Relaxed point defects in Sr2CrWO6 (I4/m)

Each is one defect in a periodic cell, named by the atoms that it adds and removes. Nearby atoms may have rearranged, and its site needn't be the most stable one. Unless it was free, the lattice is the bulk crystal's, which may come from another functional.

One O vacancy (Cr6O35Sr12W6, net moment 12 μB), relaxed in r2SCAN:
59
Lattice="2.7678 -8.3034 -3.916 8.3034 -2.7678 3.916 -2.7678 -8.3034 3.916" pbc="T T T"
Sr 2.775 -11.124 -1.92
Sr 5.567 -8.321 -1.934
O 2.847 -8.228 -1.942
Sr 2.76 -5.51 -1.926
O 1.427 -9.701 -0.062
Cr 0.11 -16.505 0.003
W 2.662 -13.945 0
O 1.308 -12.511 -0.005
O 6.914 -12.483 -0.003
O 4.131 -12.448 -0.006
Cr 5.529 -11.09 0
O 4.173 -9.659 0.003
O 6.985 -9.716 0.013
W 2.782 -8.3 -0.001
O 6.897 -6.959 0.002
O 1.386 -6.94 -0.004
Cr 5.526 -5.544 0.009
O 4.135 -4.156 0.008
O 1.375 -4.118 0.017
O 4.129 -6.919 0.084
O 8.275 -13.859 1.942
Sr 5.475 -13.839 1.909
Sr 2.776 -11.134 1.909
Sr 8.327 -11.076 1.94
Sr 0.03 -8.319 1.929
O 2.736 -8.347 1.943
O 8.315 -8.284 1.948
O -0.054 -5.594 1.945
O 2.775 -2.767 1.947
O 5.545 -16.606 1.969
O 2.713 -13.891 1.973
O 0.012 -11.067 1.973
O 5.527 -11.091 1.969
Sr 5.534 -8.304 1.959
Sr 2.707 -5.534 2.011
O 5.561 -5.52 1.975
O 6.988 -17.903 3.917
W 5.549 -16.59 3.922
O 6.852 -15.166 3.925
Cr 8.295 -13.846 3.904
O 4.179 -12.456 3.928
O 6.939 -12.422 3.915
W 0.015 -11.068 3.923
W 5.546 -11.07 3.906
O 1.415 -9.743 3.934
O 4.168 -9.701 3.91
O 6.906 -9.691 3.85
O -1.314 -9.646 3.911
Cr 2.761 -8.32 3.909
Cr 8.295 -8.307 3.917
O 1.345 -6.98 3.916
O 4.148 -6.915 3.88
O 6.903 -6.914 3.918
W 5.535 -5.533 3.913
O 6.885 -4.165 3.937
Sr 5.519 -8.279 5.844
Sr 5.538 -13.816 5.891
Sr 2.79 -11.072 5.883
O 5.588 -11.023 5.852
